Relaxed surfaces of WMnMg2O6 (P-1)

Miller indices refer to the conventional cell with roughly a = 6.1 Å, b = 6.1 Å, c = 6.1 Å, alpha = 91.2°, beta = 91.2°, gamma = 91.2°. A slab's termination, or an adsorbate's site, needn't be the most stable one. Unless it was free, the lattice is the bulk crystal's, which may come from another functional.

A (01-1) slab (16 Mg, 8 Mn, 48 O and 8 W atoms), relaxed in r2SCAN+U:
80
Lattice="6.133 0 0 -0.3153 8.4785 0 0 0 32.0119" pbc="T T F"
O 2.795 3.112 7.692
Mn 1.211 2.075 7.988
O 5.111 7.229 8.089
O 2.183 5.721 8.508
Mg 3.059 7.428 8.543
O 5.562 1.479 8.577
Mg 0.201 5.473 8.84
O 1.755 0.138 8.851
O 4.678 4.492 9.033
W 2.924 4.095 9.236
W 5.708 8.356 9.45
O 0.989 3.666 9.555
O 3.898 8.228 10.169
Mg 5.466 2.769 10.274
O 3.351 2.581 10.393
O 0.049 6.725 10.388
Mg 2.539 0.8 10.896
O 0.395 0.954 11.006
O 2.967 5.05 11.067
Mn 4.168 6.664 11.597
Mn 1.219 5.904 11.837
O 5.34 3.29 12.225
O 2.282 7.588 12.213
Mg 3.137 3.451 12.4
O 2.438 1.615 12.877
Mg 0.261 1.292 13.009
O 5.454 5.96 13.008
O 1.496 4.381 13.306
O 4.768 0.173 13.372
W 5.777 4.219 13.826
W 2.979 0.022 13.874
O 3.965 4.099 14.373
O 0.792 8.431 14.41
O -0.019 2.548 14.663
Mg 5.377 7.173 14.67
O 3.043 6.871 14.777
Mg 2.279 5.039 15.157
O 0.164 5.268 15.367
O 3.29 0.912 15.549
Mn 1.262 1.591 16.012
Mn 4.304 2.659 16
O 2.276 3.339 16.463
O 5.087 7.461 16.644
Mg 2.972 7.69 16.855
O 2.208 5.858 17.235
O 5.585 1.702 17.349
Mg -0.126 5.556 17.342
O 1.601 0.151 17.639
O 4.459 4.298 17.602
W 2.587 4.228 18.138
W 5.922 0.031 18.186
O 0.798 4.077 18.64
O 3.755 8.348 18.706
Mg 5.305 2.959 19.003
O -0.202 6.769 19.004
O 3.129 2.636 19.135
Mg 2.429 0.799 19.612
O 0.227 0.96 19.787
O 2.97 5.141 19.799
Mn 4.032 6.825 20.175
Mn 1.083 6.065 20.415
O 2.285 7.679 20.945
O 5.172 3.296 21.006
Mg 3.027 3.45 21.116
O 2.215 1.669 21.619
O 5.202 6.003 21.624
Mg 0.1 1.481 21.738
O 1.353 4.5 21.843
O 4.578 0.584 22.457
W 5.676 4.373 22.562
W 2.643 0.156 22.776
O 0.573 8.237 22.979
O 3.812 4.112 23.161
Mg 5.051 7.256 23.172
O 0.005 2.771 23.435
Mg 2.192 5.3 23.469
O 3.068 7.007 23.504
O 0.14 5.5 23.923
Mn 4.355 2.175 24.024
O 2.772 1.138 24.32

A (01-1) slab (16 Mg, 8 Mn, 48 O and 8 W atoms), relaxed in r2SCAN+U with the first 40 atoms held:
80
Lattice="6.133 0 0 -0.3153 8.4785 0 0 0 31.9532" pbc="T T F"
O 3.172 5.136 11.704
Mn 1.168 5.855 12.233
Mn 4.2 6.871 12.171
O 2.196 7.59 12.7
O 5.29 3.231 12.821
Mg 3.172 3.444 13.03
O 2.438 1.62 13.438
O 5.468 5.937 13.528
Mg 0.167 1.317 13.56
O 4.723 0.088 13.821
O 1.495 4.382 13.803
W 2.891 0.005 14.369
W 5.8 4.244 14.369
O 3.973 4.106 14.935
O 0.744 8.4 14.917
O -0.001 2.551 15.209
Mg 5.301 7.171 15.178
O 3.03 6.868 15.299
Mg 2.295 5.044 15.707
O 0.177 5.257 15.916
O 3.272 0.898 16.037
Mn 4.299 2.633 16.504
Mn 1.267 1.617 16.567
O 2.295 3.352 17.034
O 5.074 7.472 17.155
Mg 2.956 7.685 17.364
O 2.222 5.86 17.772
O 5.567 1.699 17.862
Mg -0.05 5.557 17.893
O 1.594 0.144 18.136
O 4.507 4.329 18.154
W 5.899 0.006 18.702
W 2.675 4.246 18.702
O 0.843 4.162 19.25
O 3.757 8.347 19.268
Mg 5.4 2.934 19.511
O -0.217 6.792 19.543
O 3.129 2.631 19.633
Mg 2.394 0.806 20.041
O 0.276 1.019 20.25
O 3.205 0.726 7.46
Mn 1.471 1.452 7.998
Mn 4.177 2.325 8.053
O 2.357 3.244 8.441
O 5.223 7.335 8.595
Mg 3.077 7.7 8.755
O 5.804 1.66 9.025
O 2.237 5.904 9.134
O 4.607 4.334 9.365
Mg 0.034 5.59 9.362
O 1.721 0.081 9.622
W 2.765 4.295 9.968
W 5.697 8.43 10.041
O 0.937 4.164 10.573
O 3.88 8.44 10.599
Mg 5.509 2.9 10.85
O 3.286 2.67 10.951
O -0.14 6.794 10.974
Mg 2.497 0.866 11.408
O 0.348 1.078 11.561
O 3.025 5.116 20.36
Mn 4.137 6.735 20.728
Mn 0.92 5.696 20.908
O 2.153 7.519 21.336
O 5.163 3.253 21.569
Mg 3.065 3.459 21.748
O 2.329 1.602 22.125
O 5.334 6.005 22.147
Mg 0.06 1.487 22.314
O 1.367 4.421 22.432
O 4.583 0.355 22.787
W 2.425 8.395 22.893
W 5.603 4.207 23.261
O 0.742 8.36 23.618
O 3.802 4.248 23.668
Mg 5.223 7.191 23.721
O 0.013 2.683 23.974
Mg 2.142 5.292 24.03
O 3.07 7.035 24.044
O 0.136 5.472 24.49

A (10-1) slab (24 Mg, 12 Mn, 72 O and 12 W atoms), relaxed in r2SCAN+U with the first 44 atoms held:
120
Lattice="10.2825 0 0 3.4064 9.9855 0 0 0 27.8871" pbc="T T F"
O 1.148 0.218 11.738
O 7.992 5.211 11.738
O 6.247 0.251 11.759
O 2.808 5.244 11.759
Mg 8.151 0.325 12.414
Mg 5.601 2.187 12.41
Mg 4.713 5.318 12.414
Mg 12.446 7.179 12.41
O 2.322 2.293 13.085
O 7.506 2.26 13.064
O 4.068 7.253 13.064
O 9.167 7.286 13.085
Mn 11.575 4.203 13.263
Mn 8.137 9.196 13.263
O 9.563 3.864 13.611
O 6.125 8.857 13.611
O 4.594 3.779 13.706
O 11.438 8.771 13.706
Mg 1.324 0.498 13.783
Mg 8.168 5.491 13.783
O 9.686 1.064 13.951
O 4.678 1.17 13.955
O 6.248 6.057 13.951
O 11.522 6.163 13.955
W 3.47 2.511 14.606
W 8.611 2.511 14.606
W 5.173 7.504 14.606
W 10.314 7.504 14.606
O 2.262 3.853 15.258
O 7.536 3.959 15.262
O 9.106 8.846 15.258
O 4.098 8.951 15.262
Mg 5.616 4.525 15.43
Mg 12.46 9.517 15.43
O 2.346 1.244 15.507
O 9.191 6.237 15.507
O 7.659 1.158 15.602
O 4.221 6.151 15.602
Mn 5.648 0.82 15.95
Mn 2.21 5.812 15.95
O 4.617 2.73 16.128
O 9.716 2.762 16.149
O 11.462 7.722 16.128
O 6.278 7.755 16.149
O 9.423 2.772 7.639
O 5.985 7.765 7.639
Mg 8.972 4.509 8.359
Mg 5.534 9.502 8.359
Mg 11.17 2.872 8.451
Mg 7.732 7.865 8.451
Mn 8.119 1.68 8.646
Mn 4.681 6.673 8.646
O 5.601 4.689 8.776
O 10.822 4.838 8.751
O 12.446 9.682 8.776
O 7.384 9.83 8.751
O 1.193 1.109 9.205
O 6.133 1.416 9.174
O 8.038 6.102 9.205
O 2.695 6.408 9.174
O 2.765 3.556 9.397
O 9.609 8.549 9.397
Mg 4.686 3.007 9.558
Mg 11.53 7.999 9.558
O 7.917 3.546 9.744
O 4.479 8.538 9.744
W 5.24 0.086 10.132
W 1.802 5.079 10.132
W 6.752 4.964 10.236
W 13.597 9.957 10.236
O 9.142 1.378 10.885
O 4.106 1.492 10.869
O 5.704 6.371 10.885
O 10.951 6.484 10.869
Mg 2.138 1.952 11.085
O 11.105 3.616 11.12
Mg 8.983 6.945 11.085
O 7.667 8.609 11.12
O 5.631 3.772 11.216
O 12.476 8.765 11.216
Mn 9.072 3.334 11.569
Mn 5.634 8.326 11.569
Mg 1.281 2.658 16.664
Mg 8.125 7.651 16.665
Mg 8.913 4.718 16.838
Mg 5.475 9.711 16.838
O 10.974 4.604 17.425
O 7.536 9.597 17.425
O 5.864 4.851 17.526
O 12.709 9.843 17.526
Mn 8.248 1.711 17.729
Mn 4.81 6.704 17.729
O 1.358 1.304 18.049
O 8.203 6.297 18.049
O 6.192 1.337 18.068
O 2.754 6.33 18.068
Mg 4.95 3.084 18.255
Mg 11.795 8.076 18.255
O 8.216 3.686 18.366
O 4.778 8.679 18.366
O 3.095 3.747 18.634
O 9.94 8.739 18.634
W 11.954 4.976 18.883
W 8.516 9.968 18.883
W 0.084 0.05 19.204
W 6.928 5.043 19.204
O 4.156 1.343 19.638
O 11 6.336 19.638
O 9.363 1.519 19.706
Mg 2.289 2.04 19.66
O 5.925 6.512 19.706
Mg 9.133 7.033 19.66
O 5.992 3.713 19.9
O 12.837 8.706 19.9
O 11.369 3.694 20.141
O 7.931 8.687 20.141
Mn 9.325 3.495 20.153
Mn 5.887 8.488 20.153
O 1.463 0.288 20.473
O 8.307 5.28 20.473

A (011) slab (16 Mg, 8 Mn, 48 O and 8 W atoms), relaxed in r2SCAN+U:
80
Lattice="6.133 0 0 0.1168 8.6672 0 0 0 30.8445" pbc="T T F"
O 6.029 7.528 7.449
O 3.301 3.279 7.571
Mn 4.348 6.528 7.719
O 2.457 5.98 8.039
O 5.247 1.505 8.099
Mg 5.262 3.404 8.095
Mg 3.262 1.369 8.544
O 0.864 3.843 8.832
W 2.618 4.368 8.944
W 5.992 8.61 8.904
O 1.51 0.544 8.989
O 4.049 8.128 9.022
O 4.612 4.962 9.091
Mg 2.404 7.309 9.896
O 3.069 2.722 10.03
O 0.348 7.168 10.134
Mg 6.11 5.224 10.414
O 2.328 5.273 10.604
O 5.536 0.842 10.721
Mn 1.147 2.051 10.78
O 6.049 3.518 11.557
Mn 4.223 2.173 11.657
O 3.103 7.717 11.71
Mg 5.526 7.878 11.941
O 5.194 5.882 12.26
O 2.23 1.637 12.452
Mg 3.087 5.653 12.46
O 3.898 3.758 13.137
W 5.716 4.323 13.286
O 0.891 8.09 13.279
W 2.754 8.629 13.342
O 4.448 0.52 13.394
O 1.413 4.892 13.4
Mg 2.221 2.982 14.084
O 3.122 6.967 14.214
O 0.092 2.77 14.277
Mg 6.036 0.788 14.616
O 2.144 0.91 14.946
Mn 1.075 6.478 14.882
O 5.399 5.172 14.964
O 2.944 3.413 15.899
O 5.939 7.818 15.88
Mn 4.13 6.512 15.963
Mg 5.184 3.535 16.228
O 4.996 1.553 16.567
O 2.082 6.023 16.631
Mg 2.867 1.341 16.761
O 3.792 8.098 17.445
O 0.639 3.803 17.451
W 2.45 4.361 17.502
W 5.505 0 17.558
O 4.313 4.9 17.566
O 1.19 0.565 17.707
O 2.858 2.686 18.392
Mg 2.118 7.337 18.384
O 6.143 7.108 18.585
Mg 5.811 5.112 18.903
O 2.102 5.273 19.135
Mn 0.865 2.149 19.187
O 5.172 0.805 19.288
Mn 3.94 2.272 20.065
O 5.685 3.481 20.123
O 2.877 7.717 20.241
Mg 5.228 7.766 20.431
O 4.857 5.822 20.71
O 2.018 1.601 20.815
Mg 2.8 5.681 20.949
O 1.156 4.862 21.823
O 0.592 8.028 21.754
O 3.578 3.779 21.855
W 5.346 4.38 21.94
W 2.587 8.622 21.9
O 4.224 0.48 22.012
Mg 1.826 2.954 22.301
Mg 5.959 0.919 22.749
O 5.974 2.817 22.745
O 2.747 7.01 22.806
Mn 0.857 6.462 23.126
O 1.787 1.044 23.273
O 5.309 5.462 23.395

A (1-10) slab (24 Mg, 12 Mn, 72 O and 12 W atoms), relaxed in r2SCAN+U with the first 44 atoms held:
120
Lattice="10.2825 0 0 -3.5334 10.0844 0 0 0 27.6849" pbc="T T F"
O 5.637 2.55 11.622
O -1.271 7.592 11.622
O 0.628 2.599 11.716
O 4.003 7.641 11.716
Mg 8.991 2.731 12.291
Mg 1.26 4.64 12.322
Mg 2.083 7.773 12.291
Mg 4.635 9.682 12.322
O -0.66 4.773 12.898
O 2.715 9.815 12.898
O 4.614 4.821 12.992
O -2.294 9.864 12.992
Mg 2.163 1.625 13.116
Mg 5.538 6.667 13.116
O 4.068 1.091 13.503
O 9.167 1.089 13.541
O 2.259 6.131 13.541
O 7.442 6.133 13.503
Mn 5.584 2.912 13.669
Mn -1.324 7.954 13.669
O 7.596 3.382 13.792
O 2.283 3.506 13.82
O 0.688 8.424 13.792
O 5.657 8.548 13.82
W 3.406 4.914 14.48
W 8.548 4.914 14.48
W 1.64 9.956 14.48
W 6.781 9.956 14.48
O 1.156 1.28 15.14
O 4.53 6.322 15.14
O 6.125 1.404 15.168
O -0.783 6.446 15.168
Mn 8.137 1.874 15.292
Mn 1.229 6.916 15.292
O 4.554 3.697 15.419
O -2.354 8.739 15.419
O -0.63 3.695 15.458
O 2.745 8.737 15.458
Mg 1.275 3.162 15.844
Mg 4.65 8.204 15.844
O 2.198 5.007 15.969
O 5.573 10.049 15.969
O 4.098 0.014 16.063
O 7.473 5.056 16.063
O 4.294 0.161 7.65
O 7.669 5.203 7.65
Mg 4.709 1.909 8.294
Mg -2.199 6.952 8.294
Mg 2.53 0.271 8.361
Mg 5.905 5.314 8.361
O 8.076 2.216 8.685
O 2.854 2.326 8.652
O 1.168 7.258 8.685
O 6.228 7.369 8.652
Mg -1.402 4.161 8.774
Mg 1.972 9.203 8.774
O 5.648 3.5 9.086
O 0.548 3.731 9.14
O -1.26 8.542 9.086
O 3.923 8.773 9.14
Mn 9.02 0.442 9.323
O 0.743 0.911 9.304
Mn 2.112 5.484 9.323
O 4.118 5.954 9.304
O 5.801 0.924 9.694
O -1.107 5.966 9.694
W 1.62 2.517 10.057
W 4.994 7.559 10.056
W 6.912 2.379 10.158
W 0.004 7.421 10.158
O 7.907 3.856 10.803
O 2.643 3.986 10.793
O 0.999 8.898 10.803
O 6.017 9.028 10.793
Mn 4.68 4.431 10.954
Mn -2.228 9.474 10.954
O 2.719 1.166 11.053
O 8.074 1.239 11.13
O 6.094 6.208 11.053
O 1.166 6.281 11.13
Mg 4.667 0.715 11.514
Mg 8.042 5.757 11.514
Mg 2.231 0.022 16.543
Mg 5.605 5.064 16.543
Mg 4.87 2.103 16.704
Mg -2.039 7.145 16.704
O 2.798 2.047 17.195
O 6.172 7.089 17.195
O 7.997 2.307 17.375
O 1.089 7.349 17.376
Mg -1.305 4.12 17.503
Mg 2.069 9.162 17.503
O 0.652 3.573 17.894
O 5.58 3.641 17.904
O 4.027 8.615 17.894
O -1.328 8.682 17.904
Mn 8.868 0.389 18.109
Mn 1.96 5.431 18.11
O 5.665 1.002 18.155
O -1.242 6.044 18.154
O 0.489 1.039 18.55
O 3.863 6.082 18.553
W 1.851 2.331 18.711
W 5.226 7.374 18.712
W 6.905 2.427 19.026
W -0.003 7.469 19.026
O 7.878 3.92 19.482
O 0.97 8.962 19.482
O 2.686 3.713 19.553
Mn 4.666 4.364 19.645
O 6.06 8.755 19.554
Mn -2.242 9.406 19.644
Mg 4.564 0.805 19.814
O 7.831 1.112 19.776
Mg 7.939 5.847 19.814
O 0.923 6.154 19.776
O 2.612 1.067 19.891
O 5.987 6.109 19.89
O 5.509 2.522 20.301
O -1.399 7.564 20.301

A (110) slab (24 Mg, 12 Mn, 72 O and 12 W atoms), relaxed in r2SCAN+U:
120
Lattice="10.5506 0 0 3.6745 9.9982 0 0 0 26.5244" pbc="T T F"
O 2.577 1.914 7.407
O 9.69 6.913 7.406
O 8.044 1.653 7.504
O 4.606 6.652 7.504
Mn 9.426 0.008 7.768
Mg 11.41 2.769 7.764
O 4.328 3.971 7.828
Mn 5.987 5.006 7.768
Mg 7.972 7.768 7.764
O 11.44 8.97 7.828
O 9.783 3.865 7.928
O 6.345 8.864 7.928
Mg 6.644 0.505 8.565
Mg 3.206 5.504 8.565
O 10.33 1.505 8.788
W 3.512 2.59 8.795
O 6.892 6.504 8.788
W 10.625 7.589 8.795
W 8.653 2.768 8.886
O 1.949 3.889 8.94
W 5.215 7.767 8.886
O 9.062 8.888 8.94
O 5.042 1.553 8.976
O 7.107 3.807 8.987
O 12.154 6.552 8.976
O 3.669 8.806 8.987
Mg 10.954 4.739 9.882
Mg 7.516 9.738 9.882
O 7.712 1.434 10.036
O 4.274 6.433 10.036
O 2.63 1.347 10.053
O 9.742 6.346 10.053
Mn 0.754 0.51 10.324
Mn 7.866 5.509 10.324
O 4.091 3.509 10.514
O 9.361 3.503 10.511
O 5.923 8.502 10.511
O 11.203 8.508 10.514
Mg 6.037 2.769 10.63
Mg 13.149 7.768 10.63
Mg 7.825 0.264 11.645
O 6.43 4.517 11.618
Mg 4.387 5.263 11.645
O 13.543 9.516 11.617
O 11.616 4.45 11.705
O 8.178 9.449 11.705
Mn 2.667 2.6 11.86
Mn 9.78 7.599 11.86
O 6.138 1.626 12.249
O 0.777 1.674 12.207
O 2.7 6.625 12.249
O 7.89 6.673 12.207
Mg 10.032 3.268 12.424
Mg 6.594 8.267 12.424
O 8.873 1.447 13.13
O 5.434 6.446 13.13
O 3.309 4.239 13.154
O 10.421 9.238 13.154
W 5.157 0.341 13.262
W 10.432 0.341 13.262
W 6.994 5.34 13.262
W 12.27 5.341 13.262
O 3.567 1.443 13.37
O 8.554 4.234 13.395
O 10.68 6.442 13.37
O 5.116 9.233 13.395
Mg 7.395 2.414 14.1
Mg 3.957 7.413 14.1
O 6.099 4.007 14.317
O 11.289 4.056 14.276
O 13.212 9.006 14.317
O 7.851 9.055 14.276
Mn 4.209 3.081 14.664
Mn 11.322 8.081 14.665
O 5.811 1.232 14.82
O 2.372 6.231 14.82
Mg 2.489 0.418 14.879
O 0.446 1.165 14.907
Mg 9.602 5.417 14.88
O 7.558 6.164 14.907
Mg 11.39 2.913 15.894
Mg 7.952 7.912 15.895
O 2.785 2.173 16.01
O 8.066 2.179 16.013
O 4.628 7.178 16.013
O 9.898 7.172 16.01
Mn 9.561 0.173 16.201
Mn 6.122 5.172 16.201
O 9.715 4.248 16.488
O 4.246 4.334 16.471
O 6.277 9.247 16.488
O 11.359 9.333 16.472
Mg 6.473 0.942 16.642
Mg 3.034 5.942 16.642
O 10.32 1.875 17.537
O 1.835 4.128 17.549
O 6.881 6.874 17.538
O 8.947 9.128 17.549
O 4.927 1.793 17.584
W 8.774 2.913 17.638
O 12.039 6.792 17.585
W 5.336 7.913 17.638
W 3.364 3.092 17.729
O 7.096 4.177 17.736
W 10.477 8.091 17.73
O 3.658 9.176 17.736
Mg 3.67 0.177 17.959
Mg 10.783 5.176 17.959
O 7.643 1.817 18.597
O 4.206 6.816 18.597
O 2.549 1.711 18.696
O 9.661 6.71 18.696
Mn 0.889 0.675 18.756
Mg 6.016 2.913 18.76
Mn 8.001 5.674 18.756
Mg 13.129 7.912 18.761
O 9.383 4.029 19.02
O 5.945 9.028 19.02
O 4.299 3.768 19.118
O 11.411 8.767 19.118

A (101) slab (24 Mg, 12 Mn, 72 O and 12 W atoms), relaxed in r2SCAN+U:
120
Lattice="10.6855 0 0 -3.774 9.9611 0 0 0 26.5161" pbc="T T F"
O 0.642 3.011 7.456
O 6.11 3.39 7.525
O 4.098 7.992 7.456
O -1.119 8.371 7.525
Mg 2.756 0.33 7.898
O 3.237 2.224 7.87
O 8.709 2.451 7.926
Mg 6.211 5.31 7.899
O 6.693 7.205 7.87
O 1.479 7.432 7.926
Mg -0.387 1.401 8.099
Mg 3.069 6.381 8.099
Mn -0.857 4.208 8.327
Mn 2.599 9.189 8.327
O 2.303 4.789 8.842
O 5.759 9.77 8.842
W 7.165 2.85 8.887
W 1.909 2.995 8.861
O 7.805 4.736 8.901
W -0.064 7.83 8.887
W 5.365 7.975 8.861
O 0.575 9.717 8.901
O 1.291 0.975 9.035
O 4.746 5.955 9.034
O 6.741 1.032 9.119
O -0.489 6.013 9.119
Mn 4.644 1.516 9.934
Mn 8.1 6.497 9.934
O 0.328 3.383 10
O 3.784 8.364 10
O 5.7 3.329 10.149
O -1.53 8.31 10.149
Mg 4.142 4.614 10.418
Mg -3.088 9.595 10.418
O 2.968 2.809 10.481
O 6.424 7.79 10.481
Mg 8.096 0.484 10.663
O 8.133 2.626 10.652
Mg 0.866 5.465 10.662
O 0.903 7.607 10.652
O 9.885 0.608 11.572
Mg -0.822 2.96 11.611
O 2.655 5.588 11.572
Mg 2.634 7.941 11.611
O 4.278 0.617 11.732
O 7.734 5.598 11.732
Mg 6.763 3.659 11.899
Mg -0.467 8.639 11.899
O 1.665 0.006 12.25
O -0.313 4.932 12.152
O 5.12 4.987 12.25
O 3.143 9.912 12.151
Mn 2.691 1.926 12.361
Mn 6.147 6.906 12.361
O 0.584 2.336 13.007
O 4.04 7.317 13.007
O 5.953 2.329 13.199
O -1.276 7.309 13.199
W 0.111 0.484 13.258
W 5.454 0.483 13.258
O 8.41 3.619 13.317
W -1.776 5.464 13.258
W 3.567 5.464 13.258
O 1.18 8.599 13.317
O 3.094 3.611 13.509
O 6.549 8.592 13.509
Mn 0.987 4.022 14.156
Mn 4.442 9.002 14.155
O 9.243 0.961 14.266
O 2.013 5.941 14.266
O 3.99 1.016 14.365
O 7.446 5.996 14.365
Mg 7.6 2.289 14.618
Mg 0.37 7.269 14.617
O 6.63 0.35 14.784
O -0.6 5.33 14.784
O 1.023 0.359 14.944
Mg 4.499 2.987 14.905
O 4.479 5.34 14.944
Mg -2.73 7.968 14.905
Mg 2.812 0.483 15.854
O 6.231 3.321 15.864
Mg 6.268 5.463 15.853
O -0.999 8.302 15.864
O 0.71 3.138 16.035
O 4.166 8.119 16.035
Mg -0.464 1.333 16.098
Mg 2.992 6.313 16.098
O 8.663 2.618 16.367
O 1.434 7.599 16.367
O 3.35 2.564 16.516
O 6.806 7.545 16.516
Mn -0.966 4.431 16.582
Mn 2.49 9.412 16.582
O 7.623 4.915 17.397
O 0.393 9.896 17.397
O 2.387 4.972 17.482
O 5.843 9.953 17.482
O 6.559 1.211 17.615
W 7.198 3.098 17.629
O -0.671 6.192 17.616
W -0.032 8.078 17.629
O 1.375 1.158 17.674
W 1.769 2.953 17.655
O 4.83 6.139 17.674
W 5.224 7.933 17.655
Mn 4.535 1.739 18.189
Mn 7.99 6.72 18.189
Mg 4.065 4.547 18.417
Mg -3.165 9.527 18.417
Mg 8.152 0.637 18.618
O 5.654 3.497 18.59
O 0.441 3.723 18.646
Mg 0.922 5.618 18.618
O -1.575 8.477 18.59
O 3.897 8.704 18.646
O 8.253 2.557 18.991
O 1.023 7.537 18.991
O 3.036 2.936 19.06
O 6.492 7.917 19.06
